Relaxed surfaces of Pt6ZnGa5 (P-62m)

Miller indices refer to the conventional cell with roughly a = 6.5 Å, c = 5.5 Å. A slab's termination, or an adsorbate's site, needn't be the most stable one. Unless it was free, the lattice is the bulk crystal's, which may come from another functional.

A (11-20) slab (15 Ga, 18 Pt and 3 Zn atoms), relaxed in RPBE with the first 21 atoms held:
36
Lattice="5.5702 0 0 0 11.517 0 0 0 23.1051" pbc="T T F"
Ga 2.785 3.837 6.244
Ga 2.785 7.68 6.244
Ga 2.785 0 6.297
Pt 1.356 1.938 7.006
Pt 4.214 1.938 7.006
Pt 1.366 5.758 7.032
Pt 4.204 5.758 7.032
Pt 1.356 9.579 7.006
Pt 4.214 9.579 7.006
Zn 0 0 8.112
Ga 0 3.841 8.097
Ga 0 7.676 8.097
Ga 2.785 1.886 9.185
Ga 2.785 5.758 9.243
Ga 2.785 9.631 9.185
Pt 1.396 3.802 10.291
Pt 4.175 3.802 10.291
Pt 1.396 7.715 10.291
Pt 4.175 7.715 10.291
Pt 1.396 0 10.355
Pt 4.175 0 10.355
Ga 0 1.927 11.428
Ga 0 9.59 11.428
Zn 0 5.758 11.488
Ga 2.785 3.943 12.499
Ga 2.785 7.574 12.499
Ga 2.785 0 12.596
Pt 1.438 1.989 13.558
Pt 4.132 1.989 13.558
Pt 1.438 9.528 13.558
Pt 4.132 9.528 13.558
Pt 1.421 5.758 13.735
Pt 4.149 5.758 13.735
Zn 0 0 14.212
Ga 0 3.825 14.473
Ga 0 7.692 14.473

A (11-20) slab with H added as an adsorbate (30 Ga, 1 H, 36 Pt and 6 Zn atoms), relaxed in RPBE with the first 42 atoms held:
73
Lattice="11.1403 0 0 0 11.517 0 0 0 23.1051" pbc="T T F"
Ga 2.785 3.837 6.244
Ga 8.355 3.837 6.244
Ga 2.785 7.68 6.244
Ga 8.355 7.68 6.244
Ga 2.785 0 6.297
Ga 8.355 0 6.297
Pt 1.356 1.938 7.006
Pt 4.214 1.938 7.006
Pt 6.926 1.938 7.006
Pt 9.785 1.938 7.006
Pt 1.366 5.758 7.032
Pt 4.204 5.758 7.032
Pt 6.937 5.758 7.032
Pt 9.774 5.758 7.032
Pt 1.356 9.579 7.006
Pt 4.214 9.579 7.006
Pt 6.926 9.579 7.006
Pt 9.785 9.579 7.006
Zn 0 0 8.112
Zn 5.57 0 8.112
Ga 0 3.841 8.097
Ga 5.57 3.841 8.097
Ga 0 7.676 8.097
Ga 5.57 7.676 8.097
Ga 2.785 1.886 9.185
Ga 8.355 1.886 9.185
Ga 2.785 5.758 9.243
Ga 8.355 5.758 9.243
Ga 2.785 9.631 9.185
Ga 8.355 9.631 9.185
Pt 1.396 3.802 10.291
Pt 4.175 3.802 10.291
Pt 6.966 3.802 10.291
Pt 9.745 3.802 10.291
Pt 1.396 7.715 10.291
Pt 4.175 7.715 10.291
Pt 6.966 7.715 10.291
Pt 9.745 7.715 10.291
Pt 1.396 0 10.355
Pt 4.175 0 10.355
Pt 6.966 0 10.355
Pt 9.745 0 10.355
Ga 0.003 1.927 11.427
Ga 5.567 1.927 11.427
Ga 0.003 9.59 11.427
Ga 5.567 9.59 11.427
Zn 0.018 5.758 11.479
Zn 5.553 5.758 11.479
Ga 8.355 3.941 12.5
Ga 2.785 3.954 12.499
Ga 2.785 7.563 12.499
Ga 8.355 7.576 12.5
Ga 2.785 0 12.595
Ga 8.355 0 12.583
Pt 1.439 2.002 13.563
Pt 4.131 2.002 13.563
Pt 7.01 1.984 13.558
Pt 9.7 1.984 13.558
Pt 1.439 9.515 13.563
Pt 4.131 9.515 13.563
Pt 7.01 9.533 13.558
Pt 9.7 9.533 13.558
Pt 6.97 5.758 13.689
Pt 9.74 5.758 13.689
Pt 1.396 5.758 13.844
Pt 4.174 5.758 13.844
Zn 0.012 0 14.189
Zn 5.558 0 14.189
Ga 5.603 3.806 14.525
Ga 11.108 3.806 14.525
Ga 5.603 7.711 14.525
Ga 11.108 7.711 14.525
H 2.785 5.758 14.916

A (11-20) slab with H added as an adsorbate (30 Ga, 1 H, 36 Pt and 6 Zn atoms), relaxed in RPBE with the first 42 atoms held:
73
Lattice="11.1403 0 0 0 11.517 0 0 0 23.1051" pbc="T T F"
Ga 0 3.83 6.161
Ga 5.57 3.83 6.161
Ga 0 7.687 6.161
Ga 5.57 7.687 6.161
Zn 0 0 6.386
Zn 5.57 0 6.386
Pt 1.419 5.758 6.908
Pt 4.151 5.758 6.908
Pt 6.989 5.758 6.908
Pt 9.722 5.758 6.908
Pt 1.437 1.985 7.052
Pt 4.133 1.985 7.052
Pt 7.007 1.985 7.052
Pt 9.704 1.985 7.052
Pt 1.437 9.532 7.052
Pt 4.133 9.532 7.052
Pt 7.007 9.532 7.052
Pt 9.704 9.532 7.052
Ga 2.785 0 8.011
Ga 8.355 0 8.011
Ga 2.785 3.932 8.109
Ga 8.355 3.932 8.109
Ga 2.785 7.585 8.109
Ga 8.355 7.585 8.109
Ga 0 1.919 9.185
Ga 5.57 1.919 9.185
Zn 0 5.758 9.185
Zn 5.57 5.758 9.185
Ga 0 9.597 9.185
Ga 5.57 9.597 9.185
Pt 1.396 0 10.25
Pt 4.175 0 10.25
Pt 6.966 0 10.25
Pt 9.745 0 10.25
Pt 1.396 3.802 10.314
Pt 4.175 3.802 10.314
Pt 6.966 3.802 10.314
Pt 9.745 3.802 10.314
Pt 1.396 7.715 10.314
Pt 4.175 7.715 10.314
Pt 6.966 7.715 10.314
Pt 9.745 7.715 10.314
Ga 2.783 1.892 11.44
Ga 8.357 1.892 11.439
Ga 2.782 5.758 11.399
Ga 8.358 5.758 11.399
Ga 2.771 9.625 11.426
Ga 8.37 9.624 11.425
Ga 0 3.831 12.52
Ga 5.57 3.832 12.495
Ga 5.57 7.629 12.51
Ga 0 7.684 12.507
Zn 0 11.456 12.485
Zn 5.57 11.51 12.501
Pt 1.349 1.894 13.607
Pt 4.215 1.945 13.614
Pt 6.925 1.946 13.613
Pt 9.791 1.894 13.607
Pt 4.202 5.72 13.6
Pt 6.937 5.721 13.6
Pt 1.362 5.769 13.596
Pt 9.778 5.769 13.596
Pt 4.201 9.548 13.564
Pt 6.94 9.548 13.562
Pt 1.389 9.557 13.745
Pt 9.751 9.557 13.745
Ga 2.839 -0.001 14.363
Ga 8.301 0 14.361
Ga 2.743 3.815 14.373
Ga 8.396 3.816 14.373
Ga 2.834 7.64 14.463
Ga 8.305 7.641 14.463
H 0.001 9.647 14.814

A (11-20) slab with H added as an adsorbate (30 Ga, 1 H, 36 Pt and 6 Zn atoms), relaxed in RPBE with the first 42 atoms held:
73
Lattice="11.1403 0 0 0 11.517 0 0 0 23.1051" pbc="T T F"
Ga 2.785 3.837 6.244
Ga 8.355 3.837 6.244
Ga 2.785 7.68 6.244
Ga 8.355 7.68 6.244
Ga 2.785 0 6.297
Ga 8.355 0 6.297
Pt 1.356 1.938 7.006
Pt 4.214 1.938 7.006
Pt 6.926 1.938 7.006
Pt 9.785 1.938 7.006
Pt 1.366 5.758 7.032
Pt 4.204 5.758 7.032
Pt 6.937 5.758 7.032
Pt 9.774 5.758 7.032
Pt 1.356 9.579 7.006
Pt 4.214 9.579 7.006
Pt 6.926 9.579 7.006
Pt 9.785 9.579 7.006
Zn 0 0 8.112
Zn 5.57 0 8.112
Ga 0 3.841 8.097
Ga 5.57 3.841 8.097
Ga 0 7.676 8.097
Ga 5.57 7.676 8.097
Ga 2.785 1.886 9.185
Ga 8.355 1.886 9.185
Ga 2.785 5.758 9.243
Ga 8.355 5.758 9.243
Ga 2.785 9.631 9.185
Ga 8.355 9.631 9.185
Pt 1.396 3.802 10.291
Pt 4.175 3.802 10.291
Pt 6.966 3.802 10.291
Pt 9.745 3.802 10.291
Pt 1.396 7.715 10.291
Pt 4.175 7.715 10.291
Pt 6.966 7.715 10.291
Pt 9.745 7.715 10.291
Pt 1.396 0 10.355
Pt 4.175 0 10.355
Pt 6.966 0 10.355
Pt 9.745 0 10.355
Ga 0 1.922 11.44
Ga 5.57 1.938 11.419
Ga 0 9.595 11.402
Ga 5.57 9.594 11.403
Zn 5.57 5.741 11.467
Zn 0 5.761 11.488
Ga 2.717 3.928 12.465
Ga 8.423 3.927 12.464
Ga 2.816 7.543 12.53
Ga 8.324 7.542 12.531
Ga 2.82 0.04 12.62
Ga 8.32 0.041 12.621
Pt 1.452 9.537 13.517
Pt 4.149 9.531 13.539
Pt 6.991 9.531 13.539
Pt 9.688 9.537 13.517
Pt 1.443 1.983 13.58
Pt 9.698 1.983 13.58
Pt 4.154 2.118 13.56
Pt 6.986 2.119 13.561
Pt 4.167 5.579 13.728
Pt 6.972 5.577 13.728
Pt 1.431 5.753 13.739
Pt 9.709 5.752 13.739
Zn 5.57 0.063 14.136
Zn 0 11.503 14.214
Ga 5.571 7.591 14.287
Ga -0.001 7.704 14.409
Ga 0.001 3.824 14.493
Ga 5.57 3.768 14.937
H 5.565 3.708 16.516

A (11-20) slab with S added as an adsorbate (30 Ga, 36 Pt, 1 S and 6 Zn atoms), relaxed in RPBE with the first 42 atoms held:
73
Lattice="11.1403 0 0 0 11.517 0 0 0 23.1051" pbc="T T F"
Ga 2.785 3.837 6.244
Ga 8.355 3.837 6.244
Ga 2.785 7.68 6.244
Ga 8.355 7.68 6.244
Ga 2.785 0 6.297
Ga 8.355 0 6.297
Pt 1.356 1.938 7.006
Pt 4.214 1.938 7.006
Pt 6.926 1.938 7.006
Pt 9.785 1.938 7.006
Pt 1.366 5.758 7.032
Pt 4.204 5.758 7.032
Pt 6.937 5.758 7.032
Pt 9.774 5.758 7.032
Pt 1.356 9.579 7.006
Pt 4.214 9.579 7.006
Pt 6.926 9.579 7.006
Pt 9.785 9.579 7.006
Zn 0 0 8.112
Zn 5.57 0 8.112
Ga 0 3.841 8.097
Ga 5.57 3.841 8.097
Ga 0 7.676 8.097
Ga 5.57 7.676 8.097
Ga 2.785 1.886 9.185
Ga 8.355 1.886 9.185
Ga 2.785 5.758 9.243
Ga 8.355 5.758 9.243
Ga 2.785 9.631 9.185
Ga 8.355 9.631 9.185
Pt 1.396 3.802 10.291
Pt 4.175 3.802 10.291
Pt 6.966 3.802 10.291
Pt 9.745 3.802 10.291
Pt 1.396 7.715 10.291
Pt 4.175 7.715 10.291
Pt 6.966 7.715 10.291
Pt 9.745 7.715 10.291
Pt 1.396 0 10.355
Pt 4.175 0 10.355
Pt 6.966 0 10.355
Pt 9.745 0 10.355
Ga 5.57 1.932 11.429
Zn 5.57 5.744 11.447
Ga 0 9.605 11.384
Ga 5.57 9.596 11.39
Zn 0 5.75 11.468
Ga 0 1.928 11.584
Ga 2.709 3.82 12.491
Ga 8.432 3.82 12.491
Ga 2.808 7.536 12.513
Ga 8.333 7.536 12.513
Ga 2.765 0.045 12.569
Ga 8.376 0.045 12.569
Pt 1.446 9.539 13.5
Pt 4.13 9.538 13.51
Pt 7.01 9.538 13.51
Pt 9.694 9.539 13.5
Pt 4.16 1.985 13.581
Pt 6.981 1.985 13.581
Pt 4.149 5.638 13.678
Pt 6.992 5.638 13.678
Pt 1.443 5.716 13.727
Pt 9.697 5.716 13.727
Pt 1.478 1.929 13.797
Pt 9.663 1.929 13.797
Ga 5.57 7.623 14.249
Zn 5.57 11.494 14.241
Ga 0 7.676 14.328
Zn 0 11.331 14.522
Ga 5.57 3.788 14.632
Ga 0 3.904 14.606
S 0 1.79 15.831

A (11-20) slab with S added as an adsorbate (30 Ga, 36 Pt, 1 S and 6 Zn atoms), relaxed in RPBE with the first 42 atoms held:
73
Lattice="11.1403 0 0 0 11.517 0 0 0 23.1051" pbc="T T F"
Ga 0 3.83 6.161
Ga 5.57 3.83 6.161
Ga 0 7.687 6.161
Ga 5.57 7.687 6.161
Zn 0 0 6.386
Zn 5.57 0 6.386
Pt 1.419 5.758 6.908
Pt 4.151 5.758 6.908
Pt 6.989 5.758 6.908
Pt 9.722 5.758 6.908
Pt 1.437 1.985 7.052
Pt 4.133 1.985 7.052
Pt 7.007 1.985 7.052
Pt 9.704 1.985 7.052
Pt 1.437 9.532 7.052
Pt 4.133 9.532 7.052
Pt 7.007 9.532 7.052
Pt 9.704 9.532 7.052
Ga 2.785 0 8.011
Ga 8.355 0 8.011
Ga 2.785 3.932 8.109
Ga 8.355 3.932 8.109
Ga 2.785 7.585 8.109
Ga 8.355 7.585 8.109
Ga 0 1.919 9.185
Ga 5.57 1.919 9.185
Zn 0 5.758 9.185
Zn 5.57 5.758 9.185
Ga 0 9.597 9.185
Ga 5.57 9.597 9.185
Pt 1.396 0 10.25
Pt 4.175 0 10.25
Pt 6.966 0 10.25
Pt 9.745 0 10.25
Pt 1.396 3.802 10.314
Pt 4.175 3.802 10.314
Pt 6.966 3.802 10.314
Pt 9.745 3.802 10.314
Pt 1.396 7.715 10.314
Pt 4.175 7.715 10.314
Pt 6.966 7.715 10.314
Pt 9.745 7.715 10.314
Ga 2.787 5.758 11.218
Ga 8.352 5.758 11.367
Ga 2.785 1.916 11.498
Ga 8.355 1.876 11.452
Ga 2.785 9.601 11.498
Ga 8.355 9.641 11.452
Ga 5.605 3.785 12.503
Ga 11.103 3.781 12.504
Ga 5.605 7.732 12.503
Ga 11.103 7.736 12.504
Zn 0.136 0 12.578
Zn 5.434 0 12.576
Pt 1.362 5.758 13.287
Pt 4.2 5.758 13.289
Pt 6.923 5.758 13.549
Pt 9.783 5.758 13.545
Pt 6.908 1.893 13.628
Pt 9.801 1.892 13.628
Pt 6.908 9.624 13.628
Pt 9.801 9.625 13.628
Pt 1.4 2.08 13.733
Pt 4.169 2.078 13.731
Pt 1.4 9.437 13.733
Pt 4.169 9.439 13.731
Ga 2.783 0 14.295
Ga 8.355 3.823 14.287
Ga 8.355 7.694 14.287
Ga 8.354 0 14.416
Ga 2.782 4.096 14.702
Ga 2.782 7.421 14.702
S 2.788 5.758 16.365

A (11-20) slab with S added as an adsorbate (30 Ga, 36 Pt, 1 S and 6 Zn atoms), relaxed in RPBE with the first 42 atoms held:
73
Lattice="11.1403 0 0 0 11.517 0 0 0 23.1051" pbc="T T F"
Ga 0 3.83 6.161
Ga 5.57 3.83 6.161
Ga 0 7.687 6.161
Ga 5.57 7.687 6.161
Zn 0 0 6.386
Zn 5.57 0 6.386
Pt 1.419 5.758 6.908
Pt 4.151 5.758 6.908
Pt 6.989 5.758 6.908
Pt 9.722 5.758 6.908
Pt 1.437 1.985 7.052
Pt 4.133 1.985 7.052
Pt 7.007 1.985 7.052
Pt 9.704 1.985 7.052
Pt 1.437 9.532 7.052
Pt 4.133 9.532 7.052
Pt 7.007 9.532 7.052
Pt 9.704 9.532 7.052
Ga 2.785 0 8.011
Ga 8.355 0 8.011
Ga 2.785 3.932 8.109
Ga 8.355 3.932 8.109
Ga 2.785 7.585 8.109
Ga 8.355 7.585 8.109
Ga 0 1.919 9.185
Ga 5.57 1.919 9.185
Zn 0 5.758 9.185
Zn 5.57 5.758 9.185
Ga 0 9.597 9.185
Ga 5.57 9.597 9.185
Pt 1.396 0 10.25
Pt 4.175 0 10.25
Pt 6.966 0 10.25
Pt 9.745 0 10.25
Pt 1.396 3.802 10.314
Pt 4.175 3.802 10.314
Pt 6.966 3.802 10.314
Pt 9.745 3.802 10.314
Pt 1.396 7.715 10.314
Pt 4.175 7.715 10.314
Pt 6.966 7.715 10.314
Pt 9.745 7.715 10.314
Ga 2.785 1.874 11.448
Ga 2.785 5.758 11.369
Ga 8.355 5.758 11.36
Ga 2.785 9.643 11.448
Ga 8.355 1.891 11.453
Ga 8.355 9.626 11.453
Zn 5.618 0 12.449
Zn 11.092 0 12.449
Ga 0.032 3.788 12.535
Ga 5.538 3.788 12.535
Ga 0.032 7.729 12.535
Ga 5.538 7.729 12.535
Pt 6.921 5.758 13.539
Pt 9.789 5.758 13.539
Pt 1.375 1.817 13.608
Pt 4.195 1.817 13.608
Pt 6.919 1.919 13.634
Pt 9.792 1.919 13.634
Pt 1.373 5.758 13.566
Pt 4.197 5.758 13.566
Pt 6.919 9.598 13.634
Pt 9.792 9.598 13.634
Pt 1.375 9.7 13.608
Pt 4.195 9.7 13.608
Ga 2.785 3.778 14.274
Ga 8.355 3.844 14.314
Ga 2.785 7.739 14.274
Ga 8.355 7.673 14.314
Ga 8.355 0 14.402
Ga 2.785 0 14.89
S 2.785 0 17.011

A (11-20) slab (30 Ga, 36 Pt and 6 Zn atoms), relaxed in RPBE with the first 42 atoms held:
72
Lattice="11.1403 0 0 0 11.517 0 0 0 23.1051" pbc="T T F"
Ga 2.785 3.837 6.244
Ga 8.355 3.837 6.244
Ga 2.785 7.68 6.244
Ga 8.355 7.68 6.244
Ga 2.785 0 6.297
Ga 8.355 0 6.297
Pt 1.356 1.938 7.006
Pt 4.214 1.938 7.006
Pt 6.926 1.938 7.006
Pt 9.785 1.938 7.006
Pt 1.366 5.758 7.032
Pt 4.204 5.758 7.032
Pt 6.937 5.758 7.032
Pt 9.774 5.758 7.032
Pt 1.356 9.579 7.006
Pt 4.214 9.579 7.006
Pt 6.926 9.579 7.006
Pt 9.785 9.579 7.006
Zn 0 0 8.112
Zn 5.57 0 8.112
Ga 0 3.841 8.097
Ga 5.57 3.841 8.097
Ga 0 7.676 8.097
Ga 5.57 7.676 8.097
Ga 2.785 1.886 9.185
Ga 8.355 1.886 9.185
Ga 2.785 5.758 9.243
Ga 8.355 5.758 9.243
Ga 2.785 9.631 9.185
Ga 8.355 9.631 9.185
Pt 1.396 3.802 10.291
Pt 4.175 3.802 10.291
Pt 6.966 3.802 10.291
Pt 9.745 3.802 10.291
Pt 1.396 7.715 10.291
Pt 4.175 7.715 10.291
Pt 6.966 7.715 10.291
Pt 9.745 7.715 10.291
Pt 1.396 0 10.355
Pt 4.175 0 10.355
Pt 6.966 0 10.355
Pt 9.745 0 10.355
Ga 0 1.927 11.425
Ga 5.57 1.926 11.425
Ga 0 9.592 11.423
Ga 5.57 9.592 11.422
Zn 0 5.756 11.486
Zn 5.57 5.757 11.486
Ga 2.788 3.941 12.5
Ga 8.352 3.941 12.5
Ga 2.784 7.566 12.496
Ga 8.356 7.566 12.496
Ga 2.783 11.516 12.595
Ga 8.357 11.516 12.595
Pt 1.439 1.991 13.557
Pt 4.133 1.986 13.556
Pt 7.008 1.986 13.556
Pt 9.702 1.991 13.557
Pt 1.439 9.521 13.557
Pt 4.131 9.522 13.556
Pt 7.009 9.522 13.556
Pt 9.701 9.521 13.557
Pt 1.423 5.753 13.736
Pt 4.147 5.756 13.738
Pt 6.993 5.756 13.738
Pt 9.718 5.753 13.736
Zn 0 11.513 14.196
Zn 5.57 11.512 14.207
Ga 0 3.824 14.485
Ga 5.57 3.824 14.472
Ga 0 7.685 14.475
Ga 5.57 7.688 14.477
